Relaxed structures from a DFT study of these cases:
- an O vacancy with added N near the interface of amorphous Al2O3 on amorphous InGa3Zn2O8
- an O vacancy near the interface of amorphous Al2O3 on amorphous InGa3Zn2O8

They can include metastable forms and reference structures, such as a clean host or a free molecule. Learned potentials proposed many of the starting structures, and made any amorphous part.

A periodic cell (Al52Ga30In10NO157Zn20, charge +1), relaxed in r2SCAN:
270
Lattice="11 0 0 0 11 0 0 0 25.3497" pbc="T T T"
O 7.868 9.359 0.206
Ga 8.344 3.927 0.299
O 0.308 9.904 0.298
In 2.555 3.875 0.406
Zn 7.499 0.284 0.62
Zn 3.637 0.635 0.672
O 5.611 7.183 0.675
Ga 9.595 9.088 0.917
Ga 5.555 5.231 0.951
Ga 3.448 7.328 1.03
O 8.962 5.487 1.139
O 5.853 3.18 1.185
O 3.697 5.451 1.153
In 0 6.192 1.232
O 1.526 7.72 1.207
O 9.003 2.828 1.632
O 3.041 2.265 1.66
Zn 10.953 2.881 1.687
O 3.318 10.07 1.736
O 0.389 1.002 1.76
Zn 1.463 9.68 1.915
O 8.993 10.54 2.12
O 6.273 0.344 2.152
O 0.79 4.481 2.319
O 9.873 7.786 2.314
Ga 6.04 2.085 2.613
O 6.006 5.503 2.8
Zn 8.316 6.38 2.779
O 3.948 7.788 2.81
Ga 10.298 0.373 3.126
O 7.268 7.973 3.117
Zn 8.711 3.607 3.335
Ga 2.83 2.002 3.442
Ga 5.635 7.271 3.388
In 7.296 10.001 3.426
Ga 3.871 9.846 3.467
O 0.382 9.828 3.597
O 4.652 2.544 3.864
Zn 4.774 4.577 3.918
O 0.965 6.73 3.898
Ga 10.708 8.069 3.948
O 7.254 2.412 3.98
O 2.878 0.335 4.126
Ga 1.273 4.821 4.07
O 9.973 1.834 4.264
O 8.722 5.205 4.317
Zn 2.803 7.14 4.381
O 5.447 9.751 4.398
O 1.745 2.945 4.547
O 3.109 5.206 4.702
O 8.62 10.651 4.942
O 2.992 8.917 5.076
Zn 1.616 10.332 5.12
O 5.183 7.205 5.221
Ga 8.294 1.482 5.25
Ga 5.502 2.441 5.563
O 5.908 4.263 5.648
O 9.984 7.961 5.605
Zn 10.732 2.868 5.792
O 0.506 4.683 5.812
Ga 4.684 8.859 6.008
O 6.653 1.154 6.2
In 7.817 4.966 6.226
O 8.773 2.846 6.516
In 2.433 3.873 6.529
Zn 4.813 5.84 6.475
Zn 10.71 6.305 6.557
O 4.04 2.447 6.722
In 9.031 9.492 6.666
O 0.521 10.288 6.654
O 4.558 10.433 7.035
O 7.008 9.091 7.212
O 0.945 2.406 7.364
O 1.299 7.06 7.405
O 9.162 5.755 7.525
Ga 6.341 10.791 7.49
Zn 1.526 0.551 7.709
Ga 0.816 8.747 7.721
O 3.601 5.105 7.786
O 6.291 5.986 7.753
O 4.198 8.026 7.873
O 8.687 0.177 8.085
Ga 4.419 1.91 8.429
O 10.069 8.81 8.429
In 7.991 2.21 8.477
Zn 2.8 6.716 8.655
Ga 3.843 9.781 8.702
O 6.089 1.185 8.758
O 3.114 0.734 8.879
In 6.139 7.806 8.865
O 1.991 9.522 8.867
Ga 5.46 4.816 9.044
Ga 0.307 2.688 9.1
O 7.122 3.967 9.174
Zn 8.764 5.095 9.277
O 9.626 3.207 9.531
O 0.175 0.841 9.632
O 5.493 9.738 9.648
O 4.452 3.282 9.667
O 1.512 3.931 9.701
Ga 9.52 10.923 9.764
Ga 9.482 7.892 9.887
O 7.739 7.37 10.114
O 4.968 6.23 10.175
Zn 1.819 10.989 10.327
O 10.011 6.23 10.463
Zn 6.266 0.289 10.623
O 8.198 1.015 10.587
O 2.076 6.897 10.565
Ga 2.939 3.253 10.689
O 9.814 9.467 10.948
In 0.765 5.361 11.191
O 2.96 9.794 11.295
O 2.363 1.672 11.414
In 9.178 2.617 11.651
Ga 4.246 5.997 11.839
Zn 8.081 6.354 11.809
Ga 2.215 8.246 11.843
O 3.086 4.534 12.016
O 5.271 1.089 12.093
O 0.075 3.511 12.092
O 8.283 4.505 12.139
Zn 3.64 0.174 12.484
O 10.281 1.119 12.821
Ga 1.06 1.619 12.757
O 5.725 5.301 12.84
Ga 9.892 9.136 12.788
O 3.587 7.43 12.855
O 8.378 7.957 12.943
O 0.637 8.354 12.974
O 0.65 5.74 13.3
Ga 6.105 2.051 13.399
O 1.941 0.115 13.477
O 7.96 2.266 13.587
N 5.66 3.985 13.636
Zn 3.601 3.792 13.779
Al 8.067 4.115 13.84
Al 0.298 4.122 13.851
O 1.617 2.87 13.989
O 6.611 10.358 14.01
Ga 7.135 8.66 14.147
Al 0.626 7.143 14.338
O 9.683 10.042 14.362
O 9.688 4.034 14.526
Ga 9.509 0.99 14.558
Al 3.742 7.523 14.687
O 7.599 5.571 14.783
Al 5.777 5.475 14.911
O 4.011 5.717 14.918
O 5.73 7.537 14.904
O 3.369 9.313 15.065
Al 2.025 10.53 15.108
O 5.53 1.623 15.173
O 2.053 6.966 15.307
O 10.207 7.402 15.36
Al 6.499 0.135 15.608
O 3.253 3.479 15.731
O 10.677 1.982 15.804
Al 1.571 2.545 15.848
O 0.857 4.364 15.792
O 8.255 0.482 15.883
Al 2.524 5.253 15.883
Al 8.615 6.628 15.893
O 8.048 8.409 15.89
Al 9.922 9.125 15.945
O 0.679 9.73 15.971
O 2.38 0.978 16.051
Al 9.989 3.727 16.317
Al 4.778 2.804 16.35
O 5.819 4.248 16.435
O 5.718 9.845 16.527
O 8.264 3.095 16.701
Al 4.053 9.433 16.711
Al 6.305 8.114 16.804
O 9.191 5.306 16.921
O 7.02 6.458 17.124
O 4.276 7.731 17.11
Al 7.395 4.597 17.208
Al 8.229 1.485 17.331
O 2.636 5.393 17.621
Al 1.151 9.673 17.707
O 2.912 10.23 17.667
O 6.646 1.063 17.795
O 1.615 2.62 17.779
O 4.286 2.018 17.869
Al 2.69 1.055 18.005
O 10.199 9.196 17.991
O 10.434 3.55 18.152
Al 2.971 7.056 18.16
O 1.473 8.019 18.207
Al 1.315 4.382 18.401
O 0.873 0.25 18.489
O 9.434 0.982 18.478
Al 0.004 1.892 18.544
O 6.842 8.508 18.483
O 0.26 5.779 18.642
Al 9.573 5.111 18.886
Al 7.375 6.842 18.933
Al 5.586 1.675 19.027
O 7.624 4.811 18.994
Al 10.857 7.478 18.973
O 9.114 6.934 19.083
Al 9.565 10.384 19.279
O 4.643 9.266 19.637
Al 6.377 9.753 19.69
O 3.53 6.753 19.786
O 2.951 0.856 19.85
O 1.992 4.209 20.093
O 6.064 6.419 20.09
O 0.474 1.939 20.245
O 6.238 2.886 20.169
O 8.069 10.195 20.151
O 5.762 0.449 20.305
Al 1.187 0.204 20.392
Al 6.308 4.678 20.509
O 9.87 4.755 20.622
Al 4.909 7.749 20.613
O 2.104 9.614 20.596
Al 3.722 10.431 20.607
O 0.245 7.499 20.711
O 10.563 10.383 20.709
Al 3.041 5.445 20.837
Al 1.389 2.982 21.254
O 6.401 8.724 21.297
O 4.499 4.564 21.353
Al 6.738 1.687 21.529
Al 0.119 5.824 21.502
Al 1.795 8.114 21.559
Al 7.779 9.655 21.841
O 1.873 6.201 21.927
O 3.682 8.133 21.913
O 8.418 2.365 21.975
O 7.337 4.88 22.018
Al 9.021 4.207 22.083
O 1.141 0.432 22.222
O 2.77 2.496 22.313
O 0.41 3.917 22.369
O 4.012 10.927 22.397
Al 10.771 10.23 22.521
O 7.038 0.112 22.632
Al 4.261 3.385 22.653
O 9.219 9.097 22.698
O 5.735 2.433 22.82
O 9.888 5.976 22.811
Al 2.601 0.832 23.014
O 0.91 8.843 23.05
Al 6.705 5.755 23.423
O 5.128 6.367 23.367
Al 9.368 7.487 23.519
Al 4.285 7.853 23.507
Al 5.446 10.78 23.455
Al 8.858 1.788 23.598
O 10.126 0.571 23.899
O 9.36 3.611 23.981
O 7.681 7.14 23.971
O 5.502 9.102 24.037
Al 0.138 3.982 24.071
O 4.172 3.491 24.424
O 2.205 0.534 24.677
Al 5.793 2.555 24.74
O 2.975 8.005 24.661
O 6.748 4.607 24.826
Al 1.145 8.408 24.791
O 5.205 0.815 24.872
O 7.603 1.904 24.852
O 1.005 5.188 24.984
O 10.354 7.715 24.981
Al 6.669 8.185 25.026
O 0.647 2.622 25.097
Al 0.51 0.754 25.239

A periodic cell (Al52Ga30In10NO157Zn20, charge +1), relaxed in r2SCAN:
270
Lattice="11 0 0 0 11 0 0 0 25.3497" pbc="T T T"
O 7.879 9.357 0.205
Ga 8.358 3.932 0.295
O 0.318 9.904 0.299
In 2.563 3.866 0.406
Zn 7.534 0.291 0.63
Zn 3.654 0.63 0.676
O 5.615 7.17 0.66
Ga 5.559 5.218 0.947
Ga 9.604 9.085 0.92
Ga 3.456 7.318 1.022
O 8.975 5.489 1.134
O 5.856 3.174 1.178
O 3.702 5.442 1.151
In 0.014 6.191 1.247
O 1.536 7.72 1.208
O 9.011 2.826 1.621
O 3.044 2.258 1.66
Zn 10.957 2.876 1.688
O 3.317 10.069 1.737
O 0.397 0.999 1.766
Zn 1.464 9.676 1.923
O 6.272 0.336 2.136
O 8.997 10.545 2.116
O 0.799 4.471 2.317
O 9.875 7.787 2.319
Ga 6.035 2.075 2.606
O 6.006 5.491 2.794
Zn 8.321 6.375 2.777
O 3.954 7.78 2.796
Ga 10.301 0.371 3.133
O 7.266 7.968 3.093
Zn 8.709 3.602 3.328
Ga 2.819 1.989 3.441
Ga 5.638 7.26 3.377
In 7.29 9.995 3.417
Ga 3.866 9.842 3.467
O 0.378 9.82 3.603
O 4.644 2.527 3.854
Zn 4.765 4.564 3.906
O 0.952 6.716 3.876
O 7.259 2.403 3.955
Ga 10.702 8.061 3.961
O 2.865 0.324 4.132
Ga 1.264 4.808 4.073
O 9.971 1.828 4.269
O 8.707 5.198 4.312
Zn 2.794 7.126 4.341
O 5.443 9.736 4.391
O 1.741 2.937 4.548
O 3.103 5.2 4.696
O 8.611 10.64 4.934
O 2.983 8.896 5.053
Zn 1.612 10.31 5.133
Ga 8.278 1.472 5.235
O 5.188 7.186 5.204
Ga 5.466 2.423 5.562
O 5.879 4.24 5.636
O 9.988 7.952 5.621
Zn 10.691 2.877 5.815
O 0.492 4.677 5.809
Ga 4.669 8.829 5.993
O 6.625 1.133 6.163
In 7.783 4.955 6.218
O 8.742 2.832 6.504
In 2.41 3.854 6.53
Zn 4.779 5.827 6.453
Zn 10.679 6.277 6.595
O 4.007 2.421 6.72
In 9.015 9.485 6.665
O 0.508 10.265 6.664
O 4.53 10.41 7.01
O 6.992 9.079 7.202
O 0.916 2.415 7.381
O 1.263 7.035 7.441
Ga 6.311 10.779 7.445
O 9.121 5.723 7.521
Zn 1.478 0.556 7.7
O 6.268 5.965 7.721
Ga 0.766 8.723 7.747
O 3.589 5.08 7.78
O 4.179 7.996 7.831
O 8.664 0.182 8.067
Ga 4.376 1.885 8.43
In 7.973 2.205 8.471
O 10.015 8.825 8.457
O 6.058 1.161 8.727
Zn 2.788 6.695 8.657
Ga 3.81 9.743 8.669
In 6.128 7.775 8.838
O 3.078 0.691 8.858
O 1.97 9.456 8.885
Ga 5.427 4.788 9.012
Ga 0.297 2.69 9.132
O 7.094 3.955 9.157
Zn 8.733 5.103 9.314
O 9.602 3.186 9.527
O 0.154 0.824 9.622
O 5.452 9.687 9.628
O 4.43 3.252 9.667
O 1.528 3.914 9.73
Ga 9.495 10.899 9.742
Ga 9.435 7.863 9.921
O 4.948 6.229 10.118
O 7.702 7.286 10.137
O 10.113 6.224 10.274
Zn 1.783 10.966 10.303
Zn 6.243 0.247 10.547
O 8.168 0.984 10.584
O 2.178 6.817 10.64
Ga 2.949 3.255 10.742
O 9.771 9.454 10.95
In 0.721 5.352 11.182
O 2.904 9.781 11.284
O 2.367 1.653 11.427
In 9.132 2.62 11.649
Ga 4.194 6.082 11.781
Zn 7.624 6.344 11.91
Ga 2.17 8.246 11.855
O 0.051 3.494 12.047
O 5.292 0.907 12.12
O 3.197 4.513 12.074
O 8.33 4.537 12.111
Zn 3.57 0.164 12.458
O 10.247 1.115 12.82
Ga 1.031 1.599 12.752
O 5.821 5.655 12.782
Ga 9.837 9.141 12.787
O 3.573 7.489 12.865
O 8.248 8.061 12.93
O 0.581 8.336 12.956
O 0.581 5.718 13.294
O 1.905 0.086 13.484
Ga 6.331 1.247 13.561
O 7.927 2.183 13.61
N 5.911 4.266 13.563
Zn 3.969 3.882 13.754
Al 0.213 4.089 13.811
Al 7.918 4.12 13.79
O 1.472 2.825 14.011
Ga 7.159 8.756 14.243
Al 0.591 7.128 14.32
O 6.644 10.51 14.262
O 9.64 10.061 14.357
O 9.602 3.956 14.509
Ga 9.511 1.029 14.585
Al 3.728 7.555 14.679
O 7.673 5.686 14.773
Al 5.854 5.613 14.948
O 4.071 5.783 14.947
O 5.745 7.649 14.959
O 3.362 9.325 15.097
Al 2.022 10.551 15.125
O 5.571 1.604 15.277
O 2.042 6.956 15.256
O 10.209 7.453 15.371
O 3.287 3.494 15.599
Al 1.554 2.554 15.818
O 0.841 4.371 15.8
Al 2.53 5.252 15.823
O 10.654 1.976 15.887
Al 8.644 6.671 15.915
O 8.06 8.465 15.949
Al 6.536 0.231 16.026
O 8.35 0.461 16.006
Al 9.913 9.182 15.953
O 0.662 9.777 15.99
O 2.394 1.001 16.053
Al 4.785 2.851 16.325
Al 9.986 3.743 16.305
O 5.848 4.276 16.412
Al 4.03 9.42 16.746
O 5.693 9.842 16.652
O 8.265 3.114 16.756
O 9.204 5.325 16.927
Al 6.283 8.117 16.862
O 7.019 6.472 17.134
O 4.277 7.727 17.143
Al 7.409 4.622 17.218
Al 8.331 1.53 17.402
O 2.652 5.384 17.574
Al 1.144 9.691 17.726
O 2.902 10.248 17.68
O 6.697 1.046 17.768
O 4.325 2.038 17.847
O 1.649 2.641 17.769
Al 2.705 1.074 17.997
O 10.22 9.219 18.034
O 10.455 3.567 18.159
Al 2.966 7.035 18.156
O 1.484 8.027 18.194
Al 1.33 4.394 18.376
O 0.883 0.275 18.503
O 6.858 8.498 18.526
O 9.454 1.022 18.598
Al 0.038 1.916 18.557
O 0.285 5.795 18.645
Al 9.601 5.121 18.887
Al 5.605 1.678 19.017
O 7.636 4.835 19.003
Al 7.394 6.835 18.958
Al 10.872 7.492 18.978
O 9.133 6.94 19.083
Al 9.586 10.392 19.325
O 4.659 9.272 19.655
Al 6.395 9.739 19.729
O 2.988 0.863 19.842
O 3.536 6.753 19.781
O 6.267 2.89 20.145
O 2.009 4.222 20.079
O 6.071 6.422 20.106
O 8.09 10.172 20.179
O 5.821 0.458 20.284
O 0.512 1.955 20.257
Al 1.201 0.222 20.405
Al 6.316 4.68 20.513
O 9.886 4.761 20.624
Al 4.914 7.748 20.622
O 2.103 9.619 20.59
Al 3.716 10.422 20.61
O 0.256 7.506 20.716
O 10.584 10.398 20.742
Al 3.053 5.449 20.836
Al 1.418 3.006 21.256
O 4.513 4.56 21.342
O 6.406 8.724 21.327
Al 6.762 1.686 21.522
Al 0.133 5.828 21.508
Al 1.801 8.12 21.565
O 1.888 6.206 21.928
O 3.685 8.143 21.914
Al 7.794 9.647 21.869
O 8.435 2.365 21.97
O 7.348 4.879 22.018
Al 9.033 4.213 22.084
O 1.168 0.435 22.234
O 2.791 2.504 22.313
O 0.435 3.934 22.372
O 4.031 10.933 22.387
Al 10.791 10.239 22.544
O 7.052 0.114 22.637
Al 4.28 3.392 22.652
O 9.237 9.097 22.719
O 5.754 2.439 22.807
O 9.897 5.978 22.813
Al 2.626 0.842 23.022
O 0.926 8.846 23.058
O 5.137 6.367 23.343
Al 6.714 5.757 23.422
Al 9.379 7.484 23.53
Al 4.295 7.853 23.506
Al 5.458 10.779 23.454
Al 8.873 1.79 23.596
O 10.142 0.573 23.901
O 9.375 3.611 23.975
O 7.688 7.14 23.973
O 5.509 9.103 24.043
Al 0.151 3.986 24.073
O 4.188 3.497 24.42
O 2.221 0.537 24.681
Al 5.806 2.554 24.735
O 2.983 7.997 24.658
O 7.614 1.901 24.846
O 6.759 4.604 24.821
Al 1.155 8.404 24.797
O 5.204 0.822 24.858
O 1.015 5.189 24.99
O 10.367 7.712 24.989
Al 6.678 8.185 25.031
O 0.659 2.622 25.095
Al 0.527 0.754 25.245

A periodic cell (Al52Ga30In10NO157Zn20, net moment 1 μB), relaxed in r2SCAN:
270
Lattice="11 0 0 0 11 0 0 0 25.3497" pbc="T T T"
Ga 8.366 3.903 0.249
O 7.871 9.378 0.225
O 0.275 9.899 0.279
In 2.51 3.906 0.444
Zn 7.567 0.332 0.73
Zn 3.603 0.683 0.69
O 5.628 7.187 0.756
Ga 9.583 9.085 0.932
Ga 5.545 5.234 0.974
Ga 3.412 7.334 1.02
O 5.789 3.194 1.222
O 3.684 5.468 1.168
O 8.937 5.459 1.19
O 1.498 7.724 1.204
In 10.969 6.186 1.264
O 8.974 2.822 1.637
O 2.986 2.295 1.679
Zn 10.919 2.86 1.71
O 3.28 10.096 1.712
O 0.348 0.977 1.769
Zn 1.427 9.716 1.902
O 8.972 10.552 2.14
O 6.269 0.358 2.191
O 0.782 4.457 2.328
O 9.852 7.793 2.329
Ga 6.033 2.099 2.636
O 6.004 5.505 2.814
Zn 8.294 6.395 2.812
O 3.912 7.818 2.779
O 7.252 7.997 3.122
Ga 10.268 0.379 3.17
Zn 8.688 3.681 3.303
Ga 5.609 7.289 3.313
Ga 3.831 9.86 3.434
Ga 2.817 2.025 3.46
In 7.275 10.013 3.481
O 0.361 9.831 3.594
O 4.638 2.55 3.875
Zn 4.765 4.582 3.917
O 0.939 6.716 3.86
O 7.265 2.465 3.962
Ga 10.699 8.071 3.96
O 2.853 0.35 4.108
Ga 1.25 4.816 4.082
O 9.991 1.871 4.278
Zn 2.781 7.138 4.339
O 8.705 5.233 4.357
O 5.397 9.773 4.38
O 1.739 2.949 4.58
O 3.092 5.209 4.686
O 8.657 10.696 4.923
O 2.922 8.929 5.02
O 5.118 7.23 5.14
Zn 1.587 10.378 5.112
Ga 8.295 1.532 5.227
Ga 5.476 2.461 5.578
O 5.892 4.27 5.641
O 9.992 7.981 5.618
O 0.494 4.699 5.822
Zn 10.689 2.904 5.856
Ga 4.595 8.869 5.953
O 6.636 1.149 6.118
In 7.799 4.974 6.28
Zn 4.777 5.87 6.389
O 8.753 2.847 6.537
In 2.419 3.858 6.527
Zn 10.704 6.322 6.595
O 0.5 10.299 6.641
O 4.03 2.446 6.741
In 9.103 9.58 6.684
O 4.499 10.469 6.961
O 7.05 9.179 7.141
O 0.927 2.451 7.424
O 1.363 7.036 7.373
Ga 6.272 10.818 7.389
O 9.189 5.719 7.569
O 6.287 6.053 7.637
O 3.632 5.087 7.739
O 4.166 8.06 7.75
Ga 0.862 8.723 7.673
Zn 1.444 0.562 7.769
O 8.819 0.222 8.13
O 10.128 8.746 8.36
Ga 4.418 1.929 8.458
In 8.009 2.202 8.527
Ga 3.81 9.811 8.634
O 6.097 1.175 8.705
Zn 2.85 6.705 8.687
In 6.137 7.863 8.709
O 1.976 9.568 8.819
O 3.114 0.752 8.88
Ga 5.387 4.852 8.902
O 7.069 4.007 8.984
Ga 0.303 2.736 9.176
Zn 8.761 5.046 9.321
O 9.609 3.213 9.606
O 5.451 9.724 9.552
O 0.232 0.884 9.662
O 4.456 3.313 9.67
Ga 9.562 0.007 9.847
O 1.507 3.971 9.807
Ga 9.511 7.935 9.838
O 4.778 6.321 9.933
O 7.725 7.609 9.989
Zn 1.875 0.057 10.353
Zn 6.299 0.196 10.542
O 9.914 6.265 10.487
O 1.95 6.929 10.536
O 8.184 1.041 10.61
Ga 2.985 3.335 10.762
O 9.89 9.491 10.923
In 0.661 5.387 11.222
O 2.952 9.783 11.252
O 2.424 1.731 11.468
Zn 7.881 6.553 11.61
Ga 4.4 6.181 11.736
Ga 2.201 8.247 11.807
In 9.116 2.628 11.865
O 8.124 4.505 11.981
O 3.302 4.652 12.021
O 5.343 0.819 12.077
O 10.971 3.571 12.2
O 6.085 6.136 12.435
Zn 3.676 0.074 12.505
O 10.378 0.998 12.775
Ga 1.108 1.564 12.799
O 3.588 7.474 12.834
Ga 9.964 9.18 12.765
O 8.512 7.938 12.929
O 0.687 8.375 12.99
Al 6.9 4.761 13.181
O 0.748 5.725 13.308
Ga 6.271 1.616 13.439
N 5.641 3.424 13.425
O 2.009 0.063 13.505
O 8.09 1.858 13.613
Zn 3.767 3.833 13.73
Al 0.319 4.14 13.945
O 1.602 2.85 13.995
O 6.678 10.245 13.976
Ga 7.271 8.545 14.154
Al 0.757 7.139 14.304
O 9.71 9.997 14.39
Ga 9.446 0.897 14.553
Al 3.832 7.526 14.645
O 9.735 4.327 14.729
O 7.405 5.572 14.708
O 4.238 5.723 14.964
O 5.788 7.667 15.05
O 3.429 9.297 15.061
Al 2.045 10.469 15.138
O 5.627 1.421 15.256
Al 9.076 5.874 15.328
O 2.182 6.916 15.263
O 10.268 7.245 15.271
O 3.368 3.446 15.644
Al 6.566 10.944 15.565
O 10.593 1.988 15.738
Al 5.867 5.864 15.684
Al 1.631 2.576 15.827
O 1.038 4.365 15.824
Al 2.668 5.229 15.878
O 8.131 8.462 15.903
Al 9.904 8.972 15.92
O 2.33 0.957 16.05
O 0.685 9.626 16
O 8.216 0.347 16.067
Al 4.873 2.724 16.24
Al 9.779 3.487 16.406
O 5.864 4.174 16.48
O 5.756 9.824 16.62
Al 4.103 9.336 16.716
Al 6.592 8.219 16.827
O 8.127 2.859 17.015
O 9.002 5.153 16.952
O 4.229 7.663 17.129
O 6.722 6.407 17.214
Al 7.362 4.443 17.387
Al 8.096 1.222 17.588
O 2.72 5.358 17.636
O 2.943 10.182 17.614
O 4.406 1.952 17.716
Al 1.186 9.623 17.741
O 1.66 2.591 17.782
Al 2.783 1.011 17.923
O 10.264 9.116 18.095
O 10.419 3.457 18.168
Al 2.996 7.023 18.199
O 1.5 7.967 18.226
Al 1.342 4.371 18.328
O 6.641 0.622 18.373
O 0.222 5.725 18.543
O 7.018 8.558 18.515
O 1.01 0.22 18.578
O 9.503 0.848 18.567
Al 0.062 1.826 18.578
Al 9.573 5.056 18.946
Al 10.862 7.427 18.947
Al 7.369 6.834 18.957
O 7.601 4.791 19.108
O 9.114 6.857 19.109
Al 5.227 1.555 19.258
Al 6.493 10.067 19.426
Al 9.569 10.244 19.37
O 3.486 0.912 19.692
O 4.845 9.352 19.683
O 3.551 6.829 19.84
O 1.982 4.272 20.083
O 6.065 6.454 20.114
O 6.061 2.916 20.158
O 0.611 1.901 20.273
O 8.079 10.119 20.27
Al 1.121 0.144 20.484
Al 6.246 4.709 20.545
O 2.22 9.726 20.603
O 5.812 0.47 20.662
O 9.903 4.687 20.671
O 0.319 7.473 20.666
Al 5.022 7.839 20.679
Al 3.891 10.458 20.711
O 10.577 10.304 20.779
Al 3.043 5.507 20.858
Al 1.418 3.05 21.266
O 4.471 4.609 21.41
Al 6.672 1.827 21.513
Al 0.152 5.825 21.547
Al 1.843 8.145 21.549
O 6.371 8.593 21.644
O 3.704 8.219 21.923
Al 7.72 9.588 21.927
O 8.353 2.353 21.991
O 7.287 4.887 22.046
O 1.905 6.249 21.976
Al 8.976 4.225 22.153
O 1.125 0.398 22.283
O 2.79 2.458 22.271
O 0.509 3.985 22.416
O 4.019 10.936 22.513
Al 10.742 10.18 22.602
Al 4.229 3.406 22.691
O 9.21 9.064 22.738
O 9.865 6.039 22.757
O 7.206 0.111 22.884
O 5.722 2.475 22.871
O 0.919 8.822 23.046
Al 2.586 0.832 23.065
Al 8.544 1.372 23.485
Al 6.667 5.768 23.464
O 5.092 6.391 23.456
Al 4.3 7.911 23.522
Al 9.333 7.474 23.557
Al 5.476 10.805 23.558
O 10.048 0.49 23.881
O 9.327 3.783 23.96
Al 0.092 3.974 24.093
O 7.668 7.112 24.061
O 5.466 9.145 24.179
O 4.107 3.499 24.448
O 2.158 0.567 24.716
O 2.96 8.012 24.659
Al 5.769 2.61 24.79
O 6.699 4.579 24.843
Al 1.129 8.384 24.794
O 5.182 0.877 24.923
O 7.598 1.927 24.889
O 0.969 5.18 25.013
O 10.345 7.696 24.998
O 0.559 2.605 25.105
Al 6.664 8.193 25.092
Al 0.447 0.758 25.244
